Relaxed structures from a DFT study of the B20 CoSi(001) / 7 atomic planes of Ta-terminated rock-salt TaN(111) / B20 CoSi(001) junction

They can include metastable forms and reference structures, such as a clean host or a free molecule. Learned potentials proposed many of the starting structures, and made any amorphous part.

The stack (Co100N36Si100Ta48), relaxed in r2SCAN under constraints:
284
Lattice="6.2043 0 0 -3.1022 15.7141 0 0 0 45" pbc="T T F"
Co 4.65 0.257 6.5
Si 3.68 2.484 6.549
Co 1.548 3.4 6.5
Si 0.578 5.627 6.549
Co 4.65 6.543 6.5
Si 3.68 8.77 6.549
Co 1.548 9.686 6.5
Si 0.578 11.913 6.549
Co -1.554 12.829 6.5
Si -2.524 15.055 6.549
Co 2.201 0.913 7.411
Si -0.001 1.9 7.367
Co 5.304 4.056 7.411
Si 3.102 5.043 7.367
Co 2.201 7.199 7.411
Si -0.001 8.185 7.367
Co -0.901 10.341 7.411
Si 3.102 11.328 7.367
Co 2.201 13.484 7.411
Si -0.001 14.471 7.367
Co 0.003 0.002 8.679
Si 4.075 0.918 8.728
Co 3.105 3.145 8.679
Si 0.973 4.061 8.728
Co 0.003 6.288 8.679
Si 4.075 7.204 8.728
Co 3.105 9.431 8.679
Si 0.973 10.347 8.728
Co 0.003 12.573 8.679
Si -2.129 13.489 8.728
Si 1.552 1.503 9.546
Si 4.654 4.645 9.546
Si 1.552 7.788 9.546
Si -1.55 10.931 9.546
Si 1.552 14.074 9.546
Co 5.554 2.489 9.59
Co 2.452 5.632 9.59
Co -0.65 8.775 9.59
Co 2.452 11.918 9.59
Co -0.65 15.061 9.59
Co 4.647 0.274 10.878
Si 3.679 2.489 10.94
Co 1.542 3.393 10.885
Si 0.578 5.602 10.911
Co 4.641 6.529 10.857
Si 3.678 8.768 10.89
Co 1.548 9.692 10.853
Si 0.574 11.919 10.895
Co -1.564 12.838 10.855
Si -2.53 15.082 10.918
Si 3.096 5.022 11.745
Co 2.214 7.189 11.748
Si 0.012 8.174 11.694
Co -0.892 10.339 11.732
Si 3.093 11.334 11.708
Si 0 14.485 11.71
Co 2.201 0.929 11.796
Si -0.003 1.909 11.763
Co 5.309 4.036 11.792
Co 2.192 13.497 11.758
Co 0.029 6.3 12.997
Co 3.106 9.445 13.006
Co 0.01 12.591 12.996
Co 6.184 0.022 13.071
Co 3.087 3.146 13.1
Si 4.089 7.205 13.059
Si 0.971 10.36 13.09
Si -2.148 13.484 13.051
Si 4.059 0.936 13.185
Si 0.962 4.055 13.205
Si -1.547 10.918 13.82
Si 4.664 4.634 13.912
Si 1.566 7.815 13.851
Co -0.61 8.78 13.892
Co 2.402 11.939 13.938
Si 1.538 14.101 13.897
Co -0.652 15.037 13.9
Si 1.565 1.529 13.964
Co 2.421 5.653 13.955
Co 5.539 2.486 14.053
Co 4.777 6.539 15.129
Co -1.585 12.706 15.131
Si 3.767 8.826 15.243
Si -2.544 15.001 15.237
Co 1.553 9.699 15.26
Co 4.638 0.231 15.424
Si 0.589 11.852 15.445
Co 1.578 3.383 15.489
Si 3.66 2.43 15.645
Si 0.647 5.632 15.733
Si -0.126 14.19 15.912
Si 3.15 5.258 16.02
Co 2.359 7.343 15.958
Si 0.078 8.066 15.995
Co -0.938 10.317 16.037
Si 3.097 11.286 16.031
Co 2.185 0.668 16.096
Si 0.101 1.756 16.104
Co 2.168 13.447 16.105
Co 5.182 4.057 16.154
Ta 4.718 6.741 17.796
Ta 3.311 9.381 17.859
Ta -1.334 12.195 17.871
Ta -2.883 14.906 17.917
Ta 4.758 1.671 18.089
Ta 0.114 9.43 18.135
Ta 1.762 1.739 18.211
Ta 3.256 4.106 18.192
Ta 0.246 4.258 18.178
Ta 1.633 6.763 18.158
Ta 1.791 12.101 18.215
Ta 0.285 14.868 18.201
N 3.305 7.665 19.231
N 1.795 10.24 19.232
N 0.076 13.014 19.243
N 4.797 5.144 19.309
N -1.437 15.613 19.349
N 0.093 2.493 19.405
N -1.32 10.373 19.369
N 3.424 13.033 19.352
N 0.266 7.746 19.511
N 1.932 15.644 19.491
N 3.404 2.536 19.642
N 1.839 5.134 19.586
Ta 3.289 11.095 20.598
Ta 0.369 11.338 20.62
Ta 1.758 13.74 20.557
Ta 3.3 0.669 20.667
Ta 0.111 5.917 20.733
Ta -1.435 8.487 20.665
Ta 1.936 8.684 20.69
Ta -1.187 13.978 20.726
Ta 0.364 0.889 20.82
Ta 1.702 3.316 20.758
Ta 5.024 3.508 20.813
Ta 3.487 6.098 20.768
N 0.232 9.464 21.784
N -1.319 12.071 21.779
N 3.286 14.7 21.835
N 4.84 1.65 21.918
N 1.766 6.848 21.862
N 3.318 4.267 21.953
N 2.037 12.14 22.033
N 3.58 9.548 22.11
N 0.519 14.735 22.065
N 2.064 1.702 22.164
N 0.481 4.33 22.218
N -1.093 6.93 22.204
Ta 1.864 10.294 23.21
Ta 0.333 12.883 23.178
Ta -2.567 13.093 23.247
Ta -1.199 15.508 23.166
Ta 5.142 0.011 23.328
Ta 0.331 2.431 23.272
Ta 4.99 5.041 23.342
Ta 3.408 7.715 23.289
Ta 0.574 7.903 23.322
Ta -0.969 10.48 23.266
Ta 3.607 2.666 23.42
Ta 2.057 5.315 23.392
N 3.516 11.254 24.383
N 1.928 13.869 24.358
N 3.427 0.752 24.508
N -1.142 8.633 24.454
N 0.59 0.788 24.628
N 1.939 3.374 24.636
N 0.474 6.026 24.624
N -0.909 13.902 24.588
N 3.59 6.13 24.731
N 0.571 11.236 24.679
N 5.263 3.407 24.766
N 2.055 8.744 24.75
Ta -2.594 14.637 25.725
Ta 5.082 1.508 25.786
Ta 3.548 4.284 25.816
Ta 3.752 9.633 25.824
Ta -1.053 12.136 25.807
Ta 2.139 12.275 25.763
Ta -0.97 6.95 25.857
Ta 0.605 14.723 25.946
Ta 2.035 1.483 26.062
Ta 0.481 4.152 26.146
Ta 2.044 6.998 26.076
Ta 0.695 9.662 26.226
Co 0.171 12.344 27.84
Co 0.009 0.071 27.859
Co 3.12 2.996 27.881
Si -1.032 14.713 27.872
Si 2.207 5.189 27.989
Co 0.063 6.136 27.959
Si -0.966 8.361 27.969
Co 3.002 9.085 28.04
Si 2.204 11.201 28
Si 5.455 2.253 28.057
Si -1.502 10.795 28.241
Si 1.661 14.018 28.373
Si 4.681 4.621 28.549
Co -2.435 12.968 28.471
Co 3.764 0.506 28.553
Si 1.586 1.513 28.744
Co 3.767 6.723 28.745
Si 1.471 7.691 28.707
Co 0.705 3.719 28.865
Co 0.599 9.845 28.862
Co 1.583 12.181 29.986
Si -0.585 13.056 29.977
Co -1.556 15.273 30
Si 5.581 0.51 30.059
Co 4.639 2.766 30.066
Si 2.548 3.657 30.135
Co 1.566 5.87 30.118
Si -0.594 6.785 30.12
Co -1.589 9.04 30.067
Si 2.495 9.926 30.162
Si 3.116 1.079 30.837
Si 3.117 13.657 30.795
Si -0.018 4.254 30.945
Si 3.102 7.39 30.89
Si -0.055 10.539 30.91
Co -2.222 11.526 30.933
Co 0.888 14.649 30.877
Co 0.896 2.074 30.951
Co 4.003 5.23 30.97
Co 0.868 8.352 30.993
Co 3.102 2.97 32.234
Co 3.091 9.279 32.244
Co -0.014 12.436 32.188
Si -0.97 14.634 32.231
Co 3.096 15.541 32.179
Si 5.231 2.058 32.265
Si 2.134 5.211 32.292
Co -0.012 6.14 32.251
Si -0.987 8.368 32.278
Si 2.12 11.525 32.25
Si 1.543 14.059 33.041
Co 3.747 0.492 33.105
Si 1.549 1.476 33.07
Co 0.645 3.636 33.128
Si 4.646 4.634 33.092
Co 3.745 6.794 33.128
Si 1.545 7.784 33.097
Co 0.641 9.953 33.119
Si -1.564 10.937 33.073
Co -2.456 13.086 33.107
Si 5.623 0.51 34.441
Co 4.653 2.736 34.392
Si 2.521 3.653 34.441
Co 1.551 5.879 34.392
Si -0.581 6.795 34.441
Co -1.551 9.022 34.392
Si 2.521 9.938 34.441
Co 1.551 12.165 34.392
Si -0.581 13.081 34.441
Co -1.551 15.308 34.392
Si 3.1 1.094 35.259
Co 0.898 2.081 35.303
Si -0.003 4.237 35.259
Co 4 5.224 35.303
Si 3.1 7.38 35.259
Co 0.898 8.367 35.303
Si -0.003 10.523 35.259
Co -2.205 11.509 35.303
Si 3.1 13.665 35.259
Co 0.898 14.652 35.303
Si 5.228 2.076 36.62
Co 3.096 2.992 36.571
Si 2.126 5.218 36.62
Co -0.006 6.135 36.571
Si -0.976 8.361 36.62
Co 3.096 9.277 36.571
Si 2.126 11.504 36.62
Co -0.006 12.42 36.571
Si -0.976 14.647 36.62
Co 3.096 15.563 36.571
Si 1.547 1.491 37.438
Si 4.649 4.634 37.438
Si 1.547 7.777 37.438
Si -1.555 10.92 37.438
Si 1.547 14.063 37.438
Co 3.749 0.504 37.482
Co 0.647 3.647 37.482
Co 3.749 6.79 37.482
Co 0.647 9.933 37.482
Co -2.455 13.076 37.482

The stack (Co100N36Si100Ta48), relaxed in r2SCAN under constraints:
284
Lattice="6.2043 0 0 -3.1022 15.7141 0 0 0 45" pbc="T T F"
Co 4.65 0.257 6.5
Si 3.68 2.484 6.549
Co 1.548 3.4 6.5
Si 0.578 5.627 6.549
Co 4.65 6.543 6.5
Si 3.68 8.77 6.549
Co 1.548 9.686 6.5
Si 0.578 11.913 6.549
Co -1.554 12.829 6.5
Si -2.524 15.055 6.549
Co 2.201 0.913 7.411
Si -0.001 1.9 7.367
Co 5.304 4.056 7.411
Si 3.102 5.043 7.367
Co 2.201 7.199 7.411
Si -0.001 8.185 7.367
Co -0.901 10.341 7.411
Si 3.102 11.328 7.367
Co 2.201 13.484 7.411
Si -0.001 14.471 7.367
Co 0.003 0.002 8.679
Si 4.075 0.918 8.728
Co 3.105 3.145 8.679
Si 0.973 4.061 8.728
Co 0.003 6.288 8.679
Si 4.075 7.204 8.728
Co 3.105 9.431 8.679
Si 0.973 10.347 8.728
Co 0.003 12.573 8.679
Si -2.129 13.489 8.728
Si 1.552 1.503 9.546
Si 4.654 4.645 9.546
Si 1.552 7.788 9.546
Si -1.55 10.931 9.546
Si 1.552 14.074 9.546
Co 5.554 2.489 9.59
Co 2.452 5.632 9.59
Co -0.65 8.775 9.59
Co 2.452 11.918 9.59
Co -0.65 15.061 9.59
Co 4.638 0.24 10.857
Si 3.675 2.48 10.889
Co 1.545 3.406 10.851
Si 0.574 5.634 10.895
Co 4.641 6.552 10.855
Si 3.678 8.795 10.921
Co 1.549 9.702 10.878
Si 0.578 11.916 10.94
Co -1.56 12.823 10.888
Si -2.526 15.028 10.911
Si 0.011 1.886 11.688
Co 5.308 4.056 11.731
Si 3.092 5.052 11.709
Si 0.004 8.196 11.709
Co 2.209 0.898 11.752
Co 2.198 7.212 11.758
Co -0.895 10.355 11.795
Si 3.104 11.337 11.766
Co 2.206 13.465 11.795
Si -0.011 14.452 11.75
Co 0.023 0.013 12.996
Co 3.091 3.162 12.997
Co 0.011 6.307 12.997
Si 4.079 0.905 13.056
Si 0.964 4.081 13.091
Si 4.059 7.194 13.064
Co 3.093 9.451 13.077
Co -0.006 12.576 13.096
Si 0.969 10.361 13.19
Si -2.136 13.492 13.207
Si 4.653 4.644 13.817
Si 1.555 1.526 13.863
Co 5.576 2.486 13.859
Co 2.409 5.642 13.949
Si 1.55 7.817 13.895
Co -0.641 8.751 13.894
Si 1.554 14.058 13.916
Si -1.521 10.95 13.966
Co -0.696 15.098 13.994
Co 2.444 11.914 14.055
Co 4.745 0.236 15.132
Si 3.735 2.546 15.192
Co 4.629 6.427 15.158
Co 1.556 3.407 15.253
Si 3.694 8.71 15.257
Co 1.605 9.678 15.445
Co -1.486 12.826 15.431
Si 0.611 5.543 15.507
Si 0.597 11.854 15.651
Si -2.462 15.067 15.76
Si -0.013 1.801 15.936
Si -0.087 7.904 15.893
Co 5.26 4.01 15.984
Co 2.325 1.105 16.05
Si 3.134 4.988 16.052
Co 2.168 7.151 16.067
Co -0.855 10.089 16.108
Si 3.266 11.234 16.111
Si 0.026 14.687 16.079
Co 2.078 13.498 16.159
Ta 4.871 0.363 17.825
Ta 3.461 3.022 17.85
Ta -1.13 5.777 17.894
Ta 3.407 8.522 17.919
Ta 0.281 3.076 18.056
Ta 1.787 11.01 18.116
Ta 3.448 13.509 18.146
Ta 1.829 0.311 18.216
Ta 1.874 5.737 18.233
Ta 0.405 8.466 18.198
Ta -1.303 11.052 18.221
Ta 0.278 13.46 18.231
N 2.01 3.853 19.182
N 3.574 6.709 19.168
N 0.248 1.259 19.266
N 4.898 3.96 19.327
N 1.916 14.453 19.319
N 3.4 1.305 19.378
N 0.208 6.684 19.443
N -1.225 9.234 19.381
N 1.908 9.286 19.523
N 0.351 11.762 19.518
N 3.305 11.86 19.609
N -1.314 14.396 19.604
Ta 0.379 4.765 20.5
Ta 5.013 2.06 20.642
Ta 1.722 2.324 20.639
Ta 3.3 4.922 20.605
Ta 1.952 7.391 20.587
Ta -1.402 7.549 20.728
Ta 0.39 15.208 20.711
Ta 3.49 10.009 20.766
Ta -1.195 12.631 20.816
Ta -2.968 15.377 20.792
Ta 0.121 10.175 20.881
Ta 1.712 12.826 20.856
N 4.99 5.647 21.74
N 1.872 0.48 21.822
N 3.406 3.069 21.759
N 0.359 8.291 21.837
N 0.089 3.162 21.978
N 1.637 5.742 22.002
N 1.848 10.953 21.974
N 3.39 13.55 21.993
N 4.717 0.489 22.175
N 3.12 8.412 22.152
N -1.508 11.048 22.262
N 0.084 13.622 22.254
Ta 1.764 3.867 23.141
Ta 3.363 6.528 23.1
Ta 0.248 1.337 23.18
Ta 4.69 4.068 23.196
Ta 0.006 6.69 23.223
Ta 3.096 1.472 23.293
Ta -1.321 9.149 23.272
Ta -1.536 14.624 23.346
Ta 1.522 9.325 23.394
Ta 0.184 11.762 23.403
Ta 1.764 14.36 23.372
Ta 3.087 11.945 23.467
N 4.799 2.281 24.391
N 0.191 4.837 24.383
N 3.09 4.958 24.46
N 1.567 7.419 24.479
N 4.711 7.473 24.599
N 3.25 10.023 24.575
N 0.093 15.396 24.61
N 1.547 2.22 24.675
N -1.418 12.725 24.66
N -2.971 15.45 24.706
N -0.084 10.002 24.827
N 1.481 12.814 24.821
Ta 3.195 3.221 25.689
Ta 4.774 5.636 25.697
Ta 4.772 0.65 25.817
Ta 3.086 8.201 25.794
Ta 1.574 10.952 25.834
Ta 0.041 3.204 25.855
Ta 1.685 5.679 25.926
Ta 3.21 13.605 25.91
Ta 0.072 8.166 26.054
Ta -1.612 10.877 26.123
Ta 0.016 13.692 26.108
Ta 1.704 0.61 26.171
Co 1.363 3.231 27.842
Co 4.241 6.687 27.83
Si 3.4 2.105 27.936
Si 0.086 5.563 27.859
Co 1.211 9.604 27.922
Si 0.255 11.8 27.977
Co -1.855 12.747 28.009
Si -2.838 14.963 28.016
Co 1.073 15.683 28.001
Si 3.505 8.874 28.073
Si -0.319 1.683 28.241
Si 2.81 4.925 28.381
Co 4.95 3.837 28.549
Co 1.793 7.097 28.525
Si 2.742 11.243 28.545
Si -0.359 8.125 28.722
Co 1.836 13.341 28.73
Si -0.442 14.308 28.757
Co 1.79 0.769 28.854
Co -1.231 10.331 28.858
Co 2.769 3.078 29.975
Si 0.599 3.955 29.985
Co -0.399 6.181 29.987
Si 3.679 0.834 30.143
Si 3.636 7.127 30.051
Co 2.714 9.38 30.083
Si 0.619 10.269 30.131
Co -0.36 12.476 30.125
Si -2.531 13.398 30.137
Co 2.684 15.66 30.065
Si 4.287 4.557 30.8
Si 1.179 7.693 30.833
Si 1.126 1.444 30.904
Co 5.159 2.421 30.943
Co 2.057 5.552 30.875
Co -1.036 8.686 30.945
Si -1.945 10.867 30.947
Si 1.176 14.005 30.892
Co 2.07 11.849 30.975
Co -1.056 14.974 30.992
Co 4.264 0.181 32.241
Si 3.295 2.425 32.25
Co 1.165 3.338 32.187
Si 0.198 5.537 32.227
Co 4.264 6.444 32.177
Co 1.168 9.583 32.235
Si 3.3 8.671 32.267
Si 0.204 11.821 32.295
Co -1.943 12.754 32.256
Si -2.916 14.985 32.278
Si 2.715 4.962 33.042
Co 1.815 0.855 33.118
Si 5.817 1.838 33.075
Co 4.921 3.989 33.107
Co 1.814 7.106 33.106
Si -0.383 8.089 33.069
Co -1.286 10.248 33.13
Si 2.715 11.248 33.093
Co 1.815 13.411 33.13
Si -0.383 14.4 33.097
Si 3.693 0.839 34.442
Co 2.723 3.066 34.393
Si 0.591 3.982 34.442
Co -0.379 6.209 34.393
Si 3.693 7.125 34.442
Co 2.723 9.351 34.393
Si 0.591 10.267 34.442
Co -0.379 12.494 34.393
Si -2.511 13.41 34.442
Co 2.723 15.637 34.393
Si 1.17 1.423 35.26
Co 5.172 2.41 35.305
Si 4.272 4.566 35.26
Co 2.07 5.553 35.305
Si 1.17 7.709 35.26
Co -1.032 8.696 35.305
Si -1.932 10.852 35.26
Co 2.07 11.839 35.305
Si 1.17 13.995 35.26
Co -1.032 14.981 35.305
Co 4.268 0.178 36.572
Si 3.298 2.405 36.621
Co 1.166 3.321 36.572
Si 0.196 5.548 36.621
Co 4.268 6.464 36.572
Si 3.298 8.691 36.621
Co 1.166 9.607 36.572
Si 0.196 11.833 36.621
Co -1.936 12.749 36.572
Si -2.906 14.976 36.621
Si 5.822 1.821 37.439
Si 2.72 4.963 37.439
Si -0.383 8.106 37.439
Si 2.72 11.249 37.439
Si -0.383 14.392 37.439
Co 1.819 0.834 37.483
Co 4.922 3.977 37.483
Co 1.819 7.119 37.483
Co -1.283 10.262 37.483
Co 1.819 13.405 37.483

The stack (Co100N36Si100Ta48), relaxed in r2SCAN under constraints:
284
Lattice="6.2043 0 0 -3.1022 15.7141 0 0 0 45" pbc="T T F"
Co 4.65 0.257 6.5
Si 3.68 2.484 6.549
Co 1.548 3.4 6.5
Si 0.578 5.627 6.549
Co 4.65 6.543 6.5
Si 3.68 8.77 6.549
Co 1.548 9.686 6.5
Si 0.578 11.913 6.549
Co -1.554 12.829 6.5
Si -2.524 15.055 6.549
Co 2.201 0.913 7.411
Si -0.001 1.9 7.367
Co 5.304 4.056 7.411
Si 3.102 5.043 7.367
Co 2.201 7.199 7.411
Si -0.001 8.185 7.367
Co -0.901 10.341 7.411
Si 3.102 11.328 7.367
Co 2.201 13.484 7.411
Si -0.001 14.471 7.367
Co 0.003 0.002 8.679
Si 4.075 0.918 8.728
Co 3.105 3.145 8.679
Si 0.973 4.061 8.728
Co 0.003 6.288 8.679
Si 4.075 7.204 8.728
Co 3.105 9.431 8.679
Si 0.973 10.347 8.728
Co 0.003 12.573 8.679
Si -2.129 13.489 8.728
Si 1.552 1.503 9.546
Si 4.654 4.645 9.546
Si 1.552 7.788 9.546
Si -1.55 10.931 9.546
Si 1.552 14.074 9.546
Co 5.554 2.489 9.59
Co 2.452 5.632 9.59
Co -0.65 8.775 9.59
Co 2.452 11.918 9.59
Co -0.65 15.061 9.59
Co 4.644 0.253 10.888
Si 3.677 2.457 10.912
Co 1.535 3.383 10.858
Si 0.572 5.622 10.889
Co 4.647 6.549 10.851
Si 3.676 8.777 10.895
Co 1.539 9.694 10.855
Si 0.576 11.937 10.92
Co -1.552 12.845 10.878
Si -2.524 15.06 10.939
Si 3.112 5.028 11.688
Co 2.206 7.199 11.731
Si -0.01 8.194 11.709
Si 3.107 11.338 11.707
Co 2.205 0.894 11.796
Si -0.012 1.881 11.752
Co 5.309 4.041 11.753
Co -0.903 10.353 11.756
Co 2.208 13.498 11.794
Si 0.003 14.48 11.766
Co 3.122 3.153 12.998
Co -0.012 6.304 12.997
Co 3.113 9.448 12.997
Co 6.198 0.007 13.097
Si 0.974 4.047 13.055
Si 4.065 7.223 13.091
Si 0.958 10.334 13.064
Co -0.006 12.593 13.074
Si 4.068 0.92 13.209
Si -2.131 13.506 13.186
Si 1.552 7.786 13.818
Si 1.553 1.487 13.919
Si 4.652 4.67 13.863
Co 2.472 5.629 13.857
Co -0.692 8.782 13.949
Si -1.549 10.957 13.89
Co 2.464 11.893 13.89
Co 5.504 2.53 14
Si 1.585 14.092 13.966
Co -0.657 15.059 14.054
Co 1.632 3.379 15.136
Si 0.627 5.687 15.186
Co 1.529 9.569 15.163
Co 4.657 6.548 15.252
Si 0.595 11.851 15.251
Co 4.72 0.251 15.434
Co -1.493 12.819 15.424
Si 3.714 8.683 15.513
Si -2.503 14.993 15.65
Si 3.736 2.496 15.757
Si 3.072 4.947 15.937
Si 3.025 11.047 15.885
Co 2.16 7.146 15.987
Si 0.038 8.123 16.048
Si 0.022 2.117 16.083
Co -0.792 4.253 16.064
Co -0.934 10.29 16.066
Co 2.252 13.222 16.105
Si 0.165 14.373 16.107
Co 2.078 0.929 16.164
Ta 1.78 3.481 17.838
Ta 0.375 6.15 17.848
Ta 1.971 8.888 17.907
Ta 0.318 11.643 17.912
Ta 3.446 0.929 18.149
Ta 3.411 6.194 18.065
Ta -1.318 14.14 18.108
Ta 0.274 0.879 18.222
Ta 4.943 3.446 18.225
Ta -1.223 8.857 18.22
Ta 3.503 11.588 18.202
Ta 1.801 14.184 18.215
N -1.053 6.989 19.182
N 0.463 9.822 19.174
N 1.909 1.85 19.343
N 3.354 4.392 19.266
N 1.805 7.077 19.335
N 0.315 4.438 19.388
N 3.314 9.79 19.435
N 1.891 12.356 19.379
N -1.19 12.385 19.501
N -2.747 14.893 19.515
N 4.911 1.831 19.603
N 0.206 14.99 19.605
Ta 3.496 7.871 20.499
Ta 4.841 5.451 20.643
Ta 0.211 8.035 20.643
Ta -1.15 10.474 20.594
Ta 1.92 5.192 20.66
Ta 1.717 10.663 20.718
Ta 0.379 13.108 20.709
Ta 5.035 0.076 20.786
Ta 0.414 2.639 20.756
Ta 3.236 2.818 20.79
Ta 1.722 0.221 20.874
Ta 3.261 13.285 20.871
N 1.92 8.744 21.713
N 4.975 3.623 21.835
N 0.307 6.195 21.805
N 3.464 11.394 21.84
N 3.424 1 21.969
N 3.216 6.266 22.013
N -1.461 8.826 22.022
N -1.229 14.072 21.956
N 0.027 11.505 22.115
N 1.645 3.667 22.215
N 1.611 14.168 22.173
N 0.056 1.063 22.257
Ta 0.257 9.612 23.119
Ta -1.321 6.965 23.203
Ta 1.628 7.217 23.243
Ta 3.107 9.764 23.191
Ta 1.775 12.265 23.167
Ta 1.763 1.794 23.339
Ta 3.368 4.481 23.296
Ta 0.002 4.608 23.338
Ta -2.903 14.885 23.321
Ta 4.658 2.08 23.366
Ta -1.54 12.438 23.361
Ta 0.017 15.107 23.411
N -1.411 10.561 24.327
N 1.745 5.404 24.525
N 3.247 7.947 24.499
N 0.032 8.008 24.534
N 0.165 13.184 24.515
N 0.101 2.797 24.574
N 1.668 10.623 24.551
N 4.748 0.125 24.651
N 2.975 13.233 24.687
N 1.617 0.142 24.775
N 3.217 2.737 24.773
N 4.663 5.436 24.774
Ta 0.198 6.313 25.828
Ta 1.623 8.874 25.809
Ta -1.468 8.981 25.763
Ta 0.067 11.352 25.78
Ta -1.512 13.928 25.797
Ta 0.044 1.028 25.884
Ta 1.695 3.627 25.869
Ta 3.267 11.407 25.905
Ta 4.783 3.69 26.081
Ta 1.566 13.894 26.11
Ta 3.169 0.868 26.168
Ta 3.277 6.356 26.163
Co 2.887 9.021 27.829
Si 1.69 11.408 27.874
Co -0.349 12.522 27.882
Co 2.727 15.425 27.883
Si 4.892 1.906 28.017
Co 2.755 2.827 27.98
Si 1.742 5.044 27.979
Si -1.293 7.859 27.969
Co -0.494 5.766 28.053
Si -1.141 14.675 28.076
Si 1.214 7.473 28.239
Si -1.796 10.696 28.274
Co 0.286 9.639 28.415
Co 3.391 12.89 28.518
Si 1.189 1.319 28.601
Si 4.175 4.382 28.714
Co 0.265 3.42 28.763
Si 1.217 13.931 28.778
Co 3.428 0.413 28.882
Co 3.301 6.532 28.859
Co 4.309 8.885 29.964
Si 2.136 9.755 29.968
Co 1.173 11.967 30.006
Co 4.271 2.57 30.137
Si 2.112 3.49 30.137
Co 1.122 5.74 30.076
Si -1.014 12.927 30.07
Co -1.95 15.182 30.089
Si 5.264 0.358 30.155
Si -0.998 6.634 30.161
Si -0.37 10.357 30.787
Si 2.744 13.488 30.847
Si -0.394 4.094 30.899
Si 2.661 7.241 30.906
Co 0.496 8.232 30.933
Co 3.603 11.348 30.891
Si 2.7 0.953 30.964
Co 0.514 1.931 30.983
Co 3.58 5.057 31.001
Co 0.515 14.488 30.969
Co -0.4 5.984 32.248
Co 2.706 9.133 32.187
Si 1.747 11.33 32.239
Co -0.39 12.236 32.186
Co 2.717 15.382 32.249
Si 4.85 1.911 32.304
Co 2.702 2.843 32.264
Si 1.726 5.072 32.286
Si -1.367 8.229 32.251
Si -1.357 14.467 32.278
Si -1.942 10.756 33.048
Co 3.362 0.335 33.14
Si 1.159 1.335 33.104
Co 0.256 3.496 33.136
Si 4.261 4.487 33.105
Co 3.358 6.657 33.124
Si 1.153 7.638 33.077
Co 0.261 9.785 33.114
Co 3.363 12.903 33.117
Si 1.167 13.887 33.082
Co 4.268 2.579 34.401
Co 1.166 5.722 34.401
Co 4.268 8.864 34.401
Co 1.166 12.007 34.401
Co -1.936 15.15 34.401
Si 5.238 0.352 34.45
Si 2.136 3.495 34.45
Si -0.967 6.638 34.45
Si 2.136 9.78 34.45
Si -0.967 12.923 34.45
Si 2.714 0.936 35.269
Co 0.512 1.923 35.313
Si -0.388 4.079 35.269
Co 3.614 5.066 35.313
Si 2.714 7.222 35.269
Co 0.512 8.209 35.313
Si -0.388 10.365 35.269
Co 3.614 11.352 35.313
Si 2.714 13.508 35.269
Co 0.512 14.494 35.313
Si 4.843 1.918 36.629
Co 2.71 2.834 36.58
Si 1.741 5.061 36.629
Co -0.392 5.977 36.58
Si -1.362 8.204 36.629
Co 2.71 9.12 36.58
Si 1.741 11.346 36.629
Co -0.392 12.262 36.58
Si -1.362 14.489 36.629
Co 2.71 15.405 36.58
Si 1.162 1.333 37.447
Si 4.264 4.476 37.447
Si 1.162 7.619 37.447
Si -1.94 10.762 37.447
Si 1.162 13.905 37.447
Co 3.364 0.347 37.491
Co 0.262 3.49 37.491
Co 3.364 6.632 37.491
Co 0.262 9.775 37.491
Co 3.364 12.918 37.491
